Relaxed crystal structures

Sc4MgRu6As6 (Im-3m), relaxed in r2SCAN:
{"group": "Im-3m", "cell": {"a": 8.214}, "sites": [["Sc", "8c", 0.25, 0.25, 0.25], ["Mg", "2a", 0, 0, 0], ["Ru", "12d", 0.25, 0, 0.5], ["As", "12e", 0.322, 0, 0]]}

HeCaSc4Ru6As6 (R3m), no spin, relaxed in r2SCAN:
{"group": "R3m", "cell": {"a": 11.896, "c": 7.188}, "sites": [["Ca", "3a", 0, 0, 0.0193], ["He", "3a", 0, 0, 0.3099], ["Sc", "3a", 0, 0, 0.5745], ["Sc", "9b", 0.8322, 0.1678, 0.1667], ["Ru", "18c", 0.003, 0.2484, 0.4969], ["As", "9b", 0.1161, 0.8839, 0.2063], ["As", "9b", 0.8896, 0.1104, 0.7828]]}

Mg4HfRu6As6 (Im-3m), relaxed in r2SCAN:
{"group": "Im-3m", "cell": {"a": 8.226}, "sites": [["Mg", "8c", 0.25, 0.25, 0.25], ["Hf", "2a", 0, 0, 0], ["Ru", "12d", 0.25, 0, 0.5], ["As", "12e", 0.3221, 0, 0]]}

Ca4Ir7As6 (Im-3m), relaxed in r2SCAN:
{"group": "Im-3m", "cell": {"a": 8.338}, "sites": [["Ca", "8c", 0.25, 0.25, 0.25], ["Ir", "2a", 0, 0, 0], ["Ir", "12d", 0.25, 0, 0.5], ["As", "12e", 0.3212, 0, 0]]}

Ti4Ru7As6 (Im-3m), relaxed in revTPSS:
{"group": "Im-3m", "cell": {"a": 7.931}, "sites": [["Ti", "8c", 0.25, 0.25, 0.25], ["Ru", "2a", 0, 0, 0], ["Ru", "12d", 0.25, 0, 0.5], ["As", "12e", 0.3098, 0, 0]]}

Sc4Ir7As6 (Im-3m), relaxed in revTPSS:
{"group": "Im-3m", "cell": {"a": 8.134}, "sites": [["Sc", "8c", 0.25, 0.25, 0.25], ["Ir", "2a", 0, 0, 0], ["Ir", "12d", 0.25, 0, 0.5], ["As", "12e", 0.3133, 0, 0]]}

Mg4Rh7As6 (Im-3m), relaxed in revTPSS:
{"group": "Im-3m", "cell": {"a": 8.054}, "sites": [["Mg", "8c", 0.25, 0.25, 0.25], ["Rh", "2a", 0, 0, 0], ["Rh", "12d", 0.25, 0, 0.5], ["As", "12e", 0.3137, 0, 0]]}

Mg4Ir6AuAs6 (Im-3m), relaxed in r2SCAN:
{"group": "Im-3m", "cell": {"a": 8.254}, "sites": [["Mg", "8c", 0.25, 0.25, 0.25], ["Au", "2a", 0, 0, 0], ["Ir", "12d", 0.25, 0, 0.5], ["As", "12e", 0.3253, 0, 0]]}

Mg4Ir6PtAs6 (Im-3m), relaxed in r2SCAN:
{"group": "Im-3m", "cell": {"a": 8.167}, "sites": [["Mg", "8c", 0.25, 0.25, 0.25], ["Pt", "2a", 0, 0, 0], ["Ir", "12d", 0.25, 0, 0.5], ["As", "12e", 0.3188, 0, 0]]}

Mg4HfRh6As6 (Im-3m), relaxed in r2SCAN:
{"group": "Im-3m", "cell": {"a": 8.216}, "sites": [["Mg", "8c", 0.25, 0.25, 0.25], ["Hf", "2a", 0, 0, 0], ["Rh", "12d", 0.25, 0, 0.5], ["As", "12e", 0.3238, 0, 0]]}

Sc4Pt7As6 (Im-3m), relaxed in r2SCAN:
{"group": "Im-3m", "cell": {"a": 8.347}, "sites": [["Sc", "8c", 0.25, 0.25, 0.25], ["Pt", "2a", 0, 0, 0], ["Pt", "12d", 0.25, 0, 0.5], ["As", "12e", 0.3097, 0, 0]]}

Zr4Ru7As6 (Im-3m), relaxed in revTPSS:
{"group": "Im-3m", "cell": {"a": 8.092}, "sites": [["Zr", "8c", 0.25, 0.25, 0.25], ["Ru", "2a", 0, 0, 0], ["Ru", "12d", 0.25, 0, 0.5], ["As", "12e", 0.3135, 0, 0]]}

Mg4Rh6PtAs6 (Im-3m), relaxed in r2SCAN:
{"group": "Im-3m", "cell": {"a": 8.125}, "sites": [["Mg", "8c", 0.25, 0.25, 0.25], ["Pt", "2a", 0, 0, 0], ["Rh", "12d", 0.25, 0, 0.5], ["As", "12e", 0.3188, 0, 0]]}
